Relaxed crystal structures

Sr2Fe2O5 (I4/mmm), relaxed in r2SCAN:
{"group": "I4/mmm", "cell": {"a": 5.552, "c": 7.737}, "sites": [["Sr", "4c", 0, 0.5, 0], ["Fe", "4e", 0, 0, 0.2312], ["O", "2a", 0, 0, 0], ["O", "8f", 0.25, 0.25, 0.25]]}

Sr2La2Fe4O11 (P4/mmm), relaxed in r2SCAN:
{"group": "P4/mmm", "cell": {"a": 5.568, "c": 7.712}, "sites": [["Sr", "2e", 0, 0.5, 0.5], ["La", "2f", 0, 0.5, 0], ["Fe", "2g", 0, 0, 0.2454], ["Fe", "2h", 0.5, 0.5, 0.2623], ["O", "1a", 0, 0, 0], ["O", "1b", 0, 0, 0.5], ["O", "1d", 0.5, 0.5, 0.5], ["O", "8r", 0.2579, 0.2579, 0.22]]}

Sr2Ac2Fe4O11 (P4/mmm), relaxed in r2SCAN:
{"group": "P4/mmm", "cell": {"a": 5.614, "c": 7.812}, "sites": [["Sr", "2e", 0, 0.5, 0.5], ["Ac", "2f", 0, 0.5, 0], ["Fe", "2g", 0, 0, 0.2491], ["Fe", "2h", 0.5, 0.5, 0.2672], ["O", "1a", 0, 0, 0], ["O", "1b", 0, 0, 0.5], ["O", "1d", 0.5, 0.5, 0.5], ["O", "8r", 0.2578, 0.2578, 0.2274]]}

SrFeO2F (P4/mmm), relaxed in r2SCAN:
{"group": "P4/mmm", "cell": {"a": 3.916, "c": 4.006}, "sites": [["Sr", "1d", 0.5, 0.5, 0.5], ["Fe", "1a", 0, 0, 0], ["O", "2f", 0, 0.5, 0], ["F", "1b", 0, 0, 0.5]]}

SrFe2PdO5 (P4/mbm), relaxed in r2SCAN:
{"group": "P4/mbm", "cell": {"a": 5.376, "c": 7.312}, "sites": [["Sr", "2d", 0, 0.5, 0], ["Pd", "2c", 0, 0.5, 0.5], ["Fe", "4e", 0, 0, 0.2655], ["O", "2a", 0, 0, 0], ["O", "8k", 0.1828, 0.6828, 0.2943]]}

Ba2Sr2Cu2Fe2O9 (P4/mmm), relaxed in r2SCAN:
{"group": "P4/mmm", "cell": {"a": 5.577, "c": 7.52}, "sites": [["Ba", "2e", 0, 0.5, 0.5], ["Sr", "2f", 0, 0.5, 0], ["Cu", "2g", 0, 0, 0.2191], ["Fe", "2h", 0.5, 0.5, 0.2531], ["O", "1d", 0.5, 0.5, 0.5], ["O", "8r", 0.251, 0.251, 0.2229]]}

Ba2Sr2Fe4O9 (P4/mmm), relaxed in r2SCAN:
{"group": "P4/mmm", "cell": {"a": 5.601, "c": 7.609}, "sites": [["Ba", "2e", 0, 0.5, 0.5], ["Sr", "2f", 0, 0.5, 0], ["Fe", "2g", 0, 0, 0.2268], ["Fe", "2h", 0.5, 0.5, 0.2557], ["O", "1d", 0.5, 0.5, 0.5], ["O", "8r", 0.2487, 0.2487, 0.2209]]}

Ba2Sr2Mn2Fe2O9 (P4/mmm), relaxed in r2SCAN:
{"group": "P4/mmm", "cell": {"a": 5.573, "c": 7.542}, "sites": [["Ba", "2e", 0, 0.5, 0.5], ["Sr", "2f", 0, 0.5, 0], ["Mn", "2g", 0, 0, 0.2114], ["Fe", "2h", 0.5, 0.5, 0.2437], ["O", "1d", 0.5, 0.5, 0.5], ["O", "8r", 0.2431, 0.2431, 0.2239]]}

Ba2Sr2Co2Fe2O9 (P4/mmm), relaxed in r2SCAN:
{"group": "P4/mmm", "cell": {"a": 5.504, "c": 7.616}, "sites": [["Ba", "2e", 0, 0.5, 0.5], ["Sr", "2f", 0, 0.5, 0], ["Co", "2g", 0, 0, 0.2229], ["Fe", "2h", 0.5, 0.5, 0.2531], ["O", "1d", 0.5, 0.5, 0.5], ["O", "8r", 0.2453, 0.2453, 0.2228]]}

Sr2MnFeAs2F2 (P42/nmc), relaxed in r2SCAN:
{"group": "P4_2/nmc", "origin": 2, "cell": {"a": 4.084, "c": 18.077}, "sites": [["Sr", "4d", 0.25, 0.25, 0.0775], ["Mn", "2a", 0.75, 0.25, 0.75], ["Fe", "2b", 0.75, 0.25, 0.25], ["As", "4d", 0.25, 0.25, 0.3299], ["F", "4c", 0.75, 0.25, 0.0002]]}
